Relaxed point defects in CaTi2O5 (Pmmn)

Each is one defect in a periodic cell, named by the atoms that it adds and removes. Nearby atoms may have rearranged, and its site needn't be the most stable one. Unless it was free, the lattice is the bulk crystal's, which may come from another functional.

Pd in place of one Ti atom (Ca24O120PdTi47), relaxed in r2SCAN:
192
Lattice="-10.8216 0 -9.8044 -10.8216 0 9.8044 0 11.5994 -9.8044" pbc="T T T"
Ti -9.92 10.467 -17.721
O -11.715 10.73 -17.019
Ca -11.717 8.715 -15.375
O -9.921 7.281 -14.45
O -13.505 10.125 -14.445
O -9.921 10.096 -14.396
Ti -13.514 6.929 -12.777
Ti -9.917 6.913 -12.769
Ti -13.508 10.446 -12.754
Ti -6.323 10.446 -12.753
Ti -17.119 10.457 -12.774
Ti -9.917 10.422 -12.708
O -9.915 4.899 -12.411
O -11.715 6.655 -12.077
O -8.116 6.655 -12.08
O -13.51 8.681 -12.057
O -6.324 8.679 -12.061
O -15.321 10.706 -12.086
O -11.719 10.71 -12.059
O -8.116 10.709 -12.059
O -4.51 10.705 -12.089
O -9.917 8.647 -11.985
Ti -11.721 4.646 -11.73
Ca -15.338 8.689 -10.492
Ca -4.498 8.69 -10.499
Ca -11.71 8.626 -10.379
Ca -8.129 8.627 -10.381
O -11.721 1.461 -10.037
O -11.734 4.308 -10.045
O -8.1 4.31 -10.047
O -17.155 7.268 -9.566
O -13.577 7.263 -9.577
O -6.262 7.263 -9.583
O -17.152 10.128 -9.589
O -13.546 10.138 -9.596
O -6.295 10.135 -9.599
O -2.687 10.126 -9.595
O -9.922 10.153 -9.593
O -9.919 7.284 -9.346
Ca -13.537 2.902 -9.136
Ca -9.919 2.918 -9.147
Ti -17.161 6.944 -7.874
Ti -2.687 6.943 -7.884
Ti -13.585 6.953 -7.886
Ti -6.257 6.951 -7.892
Ti -17.151 10.475 -7.904
Ti -13.552 10.492 -7.913
Ti -9.925 10.497 -7.912
Ti -6.294 10.487 -7.916
Ti -2.692 10.472 -7.91
O -13.521 0.892 -7.531
O -9.925 0.889 -7.542
O -15.338 2.907 -7.539
O -11.722 2.914 -7.548
O -8.123 2.918 -7.544
O -17.154 4.925 -7.515
O -13.563 4.922 -7.521
O -9.919 4.909 -7.462
O -6.278 4.921 -7.515
Pd -9.92 6.912 -7.45
O -18.953 6.686 -7.179
O -15.367 6.685 -7.178
O -4.478 6.685 -7.179
O -20.745 8.715 -7.178
O -17.156 8.717 -7.18
O -13.578 8.733 -7.2
O -6.268 8.729 -7.202
O -2.691 8.713 -7.185
O -18.952 10.732 -7.21
O -15.356 10.742 -7.217
O -11.75 10.747 -7.238
O -8.098 10.745 -7.24
O -4.49 10.738 -7.222
O -11.838 6.701 -7.149
O -8.003 6.701 -7.148
O -9.922 8.818 -7.097
Ti -11.723 1.14 -6.848
Ti -8.13 1.143 -6.847
Ti -15.356 4.665 -6.823
Ti -11.77 4.662 -6.834
Ti -8.069 4.665 -6.824
Ti -4.488 4.667 -6.812
Ca -18.949 8.717 -5.569
Ca -15.361 8.723 -5.584
Ca -4.48 8.721 -5.585
Ca -11.775 8.773 -5.599
Ca -8.064 8.774 -5.599
O -11.717 1.47 -5.16
O -8.129 1.47 -5.158
O -11.769 4.32 -5.15
O -15.325 1.465 -5.147
O -4.519 1.467 -5.146
O -18.943 4.324 -5.131
O -15.348 4.322 -5.136
O -8.068 4.32 -5.141
O -4.492 4.322 -5.126
O -9.916 7.211 -4.816
O -17.151 7.276 -4.663
O -13.558 7.286 -4.695
O -6.279 7.285 -4.692
O -2.689 7.275 -4.658
O -13.546 10.145 -4.667
O -6.288 10.143 -4.663
O -9.917 10.156 -4.675
O -17.155 10.126 -4.64
Ca -17.132 2.883 -4.225
Ca -13.531 2.878 -4.229
Ca -9.919 2.879 -4.241
Ca -6.306 2.874 -4.222
Ca -2.706 2.882 -4.22
Ti -9.915 6.907 -3.096
Ti -17.139 6.928 -2.977
Ti -13.532 6.927 -3.016
Ti -6.301 6.926 -3.011
Ti -13.531 10.459 -2.974
Ti -9.914 10.456 -2.985
O -9.915 4.916 -2.675
O -17.126 0.865 -2.596
O -13.518 0.869 -2.598
O -9.918 0.858 -2.59
O -6.316 0.867 -2.591
O -2.706 0.864 -2.592
O -18.93 2.879 -2.635
O -15.323 2.886 -2.633
O -11.712 2.886 -2.644
O -8.122 2.884 -2.641
O -4.509 2.884 -2.627
O -0.9 2.878 -2.632
O -17.128 4.907 -2.614
O -13.521 4.913 -2.628
O -6.308 4.911 -2.623
O -2.701 4.906 -2.61
O -11.705 6.669 -2.379
O -8.126 6.667 -2.375
O -15.327 6.669 -2.315
O -4.505 6.669 -2.31
O -13.52 8.685 -2.29
O -9.914 8.656 -2.35
O -6.312 8.683 -2.285
O -11.719 10.703 -2.303
O -8.11 10.704 -2.301
Ti -11.713 4.657 -1.962
Ti -8.115 4.655 -1.96
Ti -18.932 1.12 -1.919
Ti -15.321 1.126 -1.918
Ti -11.717 1.126 -1.913
Ti -8.12 1.124 -1.908
Ti -4.513 1.123 -1.912
Ti -18.927 4.647 -1.928
Ti -15.322 4.658 -1.939
Ti -4.505 4.657 -1.935
Ca -11.712 8.67 -0.717
Ca -8.124 8.669 -0.712
O -15.321 4.33 -0.251
O -11.71 4.341 -0.271
O -8.127 4.339 -0.269
O -18.938 1.463 -0.233
O -15.325 1.47 -0.232
O -11.722 1.479 -0.228
O -8.121 1.476 -0.224
O -4.516 1.465 -0.227
O -4.515 4.327 -0.246
O -13.509 7.267 0.229
O -9.922 7.271 0.237
O -9.919 10.113 0.201
Ca -17.126 2.907 0.67
Ca -13.526 2.916 0.672
Ca -9.923 2.914 0.673
Ca -6.319 2.912 0.673
Ti -9.925 6.944 1.927
O -17.151 0.896 2.276
O -13.547 0.901 2.28
O -9.926 0.899 2.299
O -6.304 0.897 2.282
O -15.329 2.912 2.268
O -11.729 2.912 2.265
O -8.12 2.91 2.265
O -13.515 4.926 2.29
O -9.924 4.926 2.295
O -11.719 6.686 2.624
Ti -15.347 1.146 2.967
Ti -11.739 1.145 2.965
Ti -8.114 1.143 2.965
Ti -4.504 1.141 2.967
Ti -11.721 4.667 2.99
Ti -8.127 4.667 2.987
O -11.736 1.463 4.656
O -8.11 1.462 4.656
O -11.722 4.324 4.676
Ca -9.919 2.881 5.581
O -9.915 0.865 7.206
Ti -11.72 1.119 7.887
